Relaxed structures: LiTlSe2

In LiTlSe2, one Tl atom in 8 was replaced by Ga, Cd or In. All runs used one cell of 32 atoms, in which the atoms and the lattice relaxed.

LiTlSe2 (I-42d), relaxed in r2SCAN (VASP):
{"group": "I-42d", "cell": {"a": 6.018, "c": 12.059}, "sites": [["Li", "4a", 0, 0, 0], ["Se", "8d", 0.232, 0.75, 0.125], ["Tl", "4b", 0, 0, 0.5]]}

Ga substituting for Tl in LiTlSe2 (I-42d), 1 in 8, relaxed in r2SCAN (VASP):
{"group": "I-4", "cell": {"a": 8.486, "c": 23.805}, "sites": [["Ga", "2d", 0, 0.5, 0.75], ["Li", "4e", 0, 0, 0.2521], ["Li", "4f", 0, 0.5, 0.0044], ["Li", "8g", 0.245, 0.2532, 0.6274], ["Se", "8g", 0.0063, 0.7459, 0.4338], ["Se", "8g", 0.0087, 0.2624, 0.6936], ["Se", "8g", 0.01, 0.2384, 0.188], ["Se", "8g", 0.0125, 0.7371, 0.9387], ["Tl", "2a", 0, 0, 0], ["Tl", "2b", 0, 0, 0.5], ["Tl", "2c", 0, 0.5, 0.25], ["Tl", "8g", 0.2415, 0.2538, 0.8729]]}

Ga substituting for Tl in LiTlSe2 (I-42d), 1 in 8, relaxed in PBEsol (VASP):
{"group": "I-4", "cell": {"a": 8.428, "c": 23.699}, "sites": [["Ga", "2d", 0, 0.5, 0.75], ["Li", "4e", 0, 0, 0.2521], ["Li", "4f", 0, 0.5, 0.0045], ["Li", "8g", 0.2451, 0.2511, 0.627], ["Se", "8g", 0.0058, 0.7449, 0.4339], ["Se", "8g", 0.0099, 0.2611, 0.6935], ["Se", "8g", 0.0112, 0.2373, 0.188], ["Se", "8g", 0.0145, 0.736, 0.9388], ["Tl", "2a", 0, 0, 0], ["Tl", "2b", 0, 0, 0.5], ["Tl", "2c", 0, 0.5, 0.25], ["Tl", "8g", 0.2403, 0.2538, 0.8728]]}

Cd substituting for Tl in LiTlSe2 (I-42d), 1 in 8, relaxed in r2SCAN (VASP):
{"group": "I-4", "cell": {"a": 8.438, "c": 24.352}, "sites": [["Cd", "2d", 0, 0.5, 0.75], ["Li", "4e", 0, 0, 0.2507], ["Li", "4f", 0, 0.5, 0.502], ["Li", "8g", 0.2465, 0.7501, 0.375], ["Se", "8g", 0.0075, 0.7383, 0.4384], ["Se", "8g", 0.0083, 0.2405, 0.1874], ["Se", "8g", 0.0095, 0.7419, 0.9366], ["Se", "8g", 0.0127, 0.2427, 0.6879], ["Tl", "2a", 0, 0, 0], ["Tl", "2b", 0, 0, 0.5], ["Tl", "2c", 0, 0.5, 0.25], ["Tl", "8g", 0.2437, 0.7514, 0.6265]]}

Cd substituting for Tl in LiTlSe2 (I-42d), 1 in 8, relaxed in PBEsol (VASP):
{"group": "I-4", "cell": {"a": 8.364, "c": 24.272}, "sites": [["Cd", "2d", 0, 0.5, 0.75], ["Li", "4e", 0, 0, 0.2507], ["Li", "4f", 0, 0.5, 0.5016], ["Li", "8g", 0.2458, 0.7507, 0.3752], ["Se", "8g", 0.0077, 0.7373, 0.4383], ["Se", "8g", 0.0099, 0.2392, 0.1874], ["Se", "8g", 0.011, 0.7406, 0.9366], ["Se", "8g", 0.014, 0.2426, 0.6883], ["Tl", "2a", 0, 0, 0], ["Tl", "2b", 0, 0, 0.5], ["Tl", "2c", 0, 0.5, 0.25], ["Tl", "8g", 0.2437, 0.7506, 0.6266]]}

In substituting for Tl in LiTlSe2 (I-42d), 1 in 8, relaxed in r2SCAN (VASP):
{"group": "I-4", "cell": {"a": 8.509, "c": 24.016}, "sites": [["In", "2d", 0, 0.5, 0.75], ["Li", "4e", 0, 0, 0.2512], ["Li", "4f", 0, 0.5, 0.0014], ["Li", "8g", 0.2484, 0.2499, 0.6253], ["Se", "8g", 0.0074, 0.7422, 0.4366], ["Se", "8g", 0.0088, 0.2475, 0.6891], ["Se", "8g", 0.0097, 0.24, 0.1877], ["Se", "8g", 0.0103, 0.7399, 0.9379], ["Tl", "2a", 0, 0, 0], ["Tl", "2b", 0, 0, 0.5], ["Tl", "2c", 0, 0.5, 0.25], ["Tl", "8g", 0.2471, 0.2505, 0.8744]]}

In substituting for Tl in LiTlSe2 (I-42d), 1 in 8, relaxed in PBEsol (VASP):
{"group": "I-4", "cell": {"a": 8.446, "c": 23.931}, "sites": [["In", "2d", 0, 0.5, 0.75], ["Li", "4e", 0, 0, 0.2509], ["Li", "4f", 0, 0.5, 0.001], ["Li", "8g", 0.2483, 0.249, 0.6256], ["Se", "8g", 0.0081, 0.741, 0.4367], ["Se", "8g", 0.0094, 0.2461, 0.6891], ["Se", "8g", 0.0107, 0.2391, 0.1877], ["Se", "8g", 0.012, 0.7392, 0.9377], ["Tl", "2a", 0, 0, 0], ["Tl", "2b", 0, 0, 0.5], ["Tl", "2c", 0, 0.5, 0.25], ["Tl", "8g", 0.2468, 0.2503, 0.8745]]}
